Relaxed surfaces of TiPt2Mg (Fm-3m)

Miller indices refer to the conventional cell with roughly a = 6.2 Å. A slab's termination, or an adsorbate's site, needn't be the most stable one. Unless it was free, the lattice is the bulk crystal's, which may come from another functional.

A (110) slab (7 Mg, 14 Pt and 7 Ti atoms), relaxed in PBEsol:
28
Lattice="4.4336 0 0 0 6.27 0 0 0 28.0008" pbc="T T F"
Mg 0 3.135 7.072
Ti 0 0 7.507
Pt 2.217 1.491 7.533
Pt 2.217 4.779 7.533
Ti 2.217 3.135 9.502
Pt 0 1.632 9.565
Pt 0 4.638 9.565
Mg 2.217 0 9.661
Ti 0 0 11.758
Pt 2.217 1.583 11.795
Mg 0 3.135 11.813
Pt 2.217 4.687 11.795
Mg 2.217 0 14
Pt 0 1.554 14
Ti 2.217 3.135 14
Pt 0 4.716 14
Ti 0 0 16.242
Pt 2.217 1.583 16.206
Mg 0 3.135 16.187
Pt 2.217 4.687 16.206
Mg 2.217 0 18.34
Pt 0 1.632 18.436
Pt 0 4.638 18.436
Ti 2.217 3.135 18.499
Ti 0 0 20.494
Pt 2.217 1.491 20.468
Pt 2.217 4.779 20.468
Mg 0 3.135 20.929

A (331) slab (16 Mg, 32 Pt and 16 Ti atoms), relaxed in PBEsol:
64
Lattice="4.4336 0 0 0 19.3256 0 0 0 26.2076" pbc="T T F"
Mg 0 2.98 7.527
Pt 0 11.141 7.866
Ti 2.217 9.792 8.117
Pt 2.217 1.48 8.241
Mg 2.217 6.598 8.42
Ti 0 0.053 8.476
Pt 0 8.315 8.454
Mg 0 16.248 8.531
Pt 2.217 17.891 8.728
Pt 0 5.09 9.29
Pt 2.217 14.796 9.271
Pt 2.217 11.949 9.507
Ti 0 13.304 9.455
Ti 2.217 3.65 9.58
Pt 0 2.068 10.146
Mg 0 10.313 10.225
Pt 2.217 8.71 10.451
Mg 2.217 0.442 10.574
Ti 0 7.258 10.748
Pt 0 18.08 10.758
Ti 2.217 16.645 10.968
Pt 2.217 5.817 11.199
Pt 0 15.174 11.404
Mg 2.217 13.68 11.644
Mg 0 4.207 11.739
Pt 2.217 2.66 12.088
Pt 0 12.249 12.057
Ti 2.217 10.753 12.235
Ti 0 0.863 12.507
Pt 0 9.303 12.678
Pt 2.217 18.57 12.919
Mg 2.217 7.803 12.971
Mg 0 17.117 13.236
Pt 0 6.35 13.289
Pt 2.217 15.617 13.53
Ti 2.217 4.732 13.701
Ti 0 14.167 13.973
Pt 0 2.934 14.119
Pt 2.217 12.67 14.15
Mg 2.217 1.387 14.469
Mg 0 11.24 14.564
Pt 2.217 9.746 14.803
Pt 0 19.103 15.008
Ti 0 8.275 15.239
Pt 2.217 6.84 15.45
Ti 2.217 17.662 15.46
Mg 0 5.152 15.633
Pt 0 16.21 15.756
Mg 2.217 14.607 15.983
Pt 2.217 3.527 16.061
Ti 0 1.945 16.628
Pt 0 12.971 16.701
Ti 2.217 11.616 16.753
Pt 2.217 0.504 16.918
Pt 0 10.123 16.937
Pt 0 7.029 17.479
Ti 2.217 5.542 17.732
Mg 2.217 8.671 17.677
Pt 2.217 16.605 17.754
Mg 0 18.321 17.787
Pt 0 4.114 17.966
Ti 0 15.128 18.091
Pt 2.217 13.779 18.342
Mg 2.217 2.614 18.681

A (111) slab (8 Mg, 16 Pt and 8 Ti atoms), relaxed in PBEsol:
32
Lattice="4.4336 0 0 0 7.6792 0 0 0 29.18" pbc="T T F"
Mg 0 2.617 7.387
Pt 2.217 1.419 8.495
Pt 0 5.105 8.533
Ti 0 0.033 9.084
Ti 2.217 3.906 9.159
Pt 2.217 6.486 9.915
Pt 0 2.543 10.161
Mg 2.217 1.277 11.036
Mg 0 5.127 11.044
Pt 2.217 3.843 11.897
Pt 0 7.646 11.852
Ti 2.217 6.39 12.72
Ti 0 2.545 12.798
Pt 2.217 1.278 13.692
Pt 0 5.086 13.735
Mg 2.217 3.85 14.616
Mg 0 7.668 14.564
Pt 2.217 6.433 15.445
Pt 0 2.561 15.488
Ti 2.217 1.295 16.382
Ti 0 5.129 16.461
Pt 2.217 3.873 17.328
Pt 0 7.676 17.283
Mg 0 2.563 18.145
Mg 2.217 6.392 18.137
Pt 2.217 1.296 19.02
Pt 0 5.033 19.265
Ti 0 7.613 20.021
Ti 2.217 3.806 20.096
Pt 2.217 6.413 20.647
Pt 0 2.421 20.685
Mg 2.217 1.223 21.793

A (221) slab (10 Mg, 20 Pt and 10 Ti atoms), relaxed in PBEsol:
40
Lattice="4.4336 0 0 0 13.3008 0 0 0 25.1501" pbc="T T F"
Pt 2.217 1.402 7.739
Mg 2.217 6.69 7.856
Ti 0 0.136 8.16
Pt 0 5.247 8.637
Mg 0 10.29 8.627
Pt 2.217 11.936 8.599
Ti 2.217 3.797 8.891
Pt 0 2.422 9.336
Pt 2.217 8.861 9.539
Ti 0 7.439 9.891
Mg 2.217 0.789 10.153
Pt 2.217 5.968 10.559
Pt 0 12.503 10.563
Ti 2.217 11.062 10.977
Mg 0 4.494 11.106
Pt 2.217 3.052 11.506
Pt 0 9.668 11.474
Ti 0 1.479 12.005
Mg 2.217 8.186 12.034
Pt 0 6.769 12.505
Pt 2.217 13.182 12.646
Ti 2.217 5.171 13.145
Mg 0 11.765 13.116
Pt 0 3.598 13.644
Pt 2.217 10.283 13.676
Mg 2.217 2.156 14.044
Ti 0 8.889 14.173
Pt 0 0.682 14.591
Pt 2.217 7.448 14.587
Mg 0 5.861 14.997
Ti 2.217 12.512 15.26
Pt 0 11.09 15.611
Pt 2.217 4.228 15.814
Ti 0 2.853 16.26
Pt 2.217 1.404 16.513
Mg 2.217 9.661 16.523
Pt 0 8.015 16.551
Ti 2.217 6.515 16.99
Mg 0 13.261 17.294
Pt 0 5.248 17.411
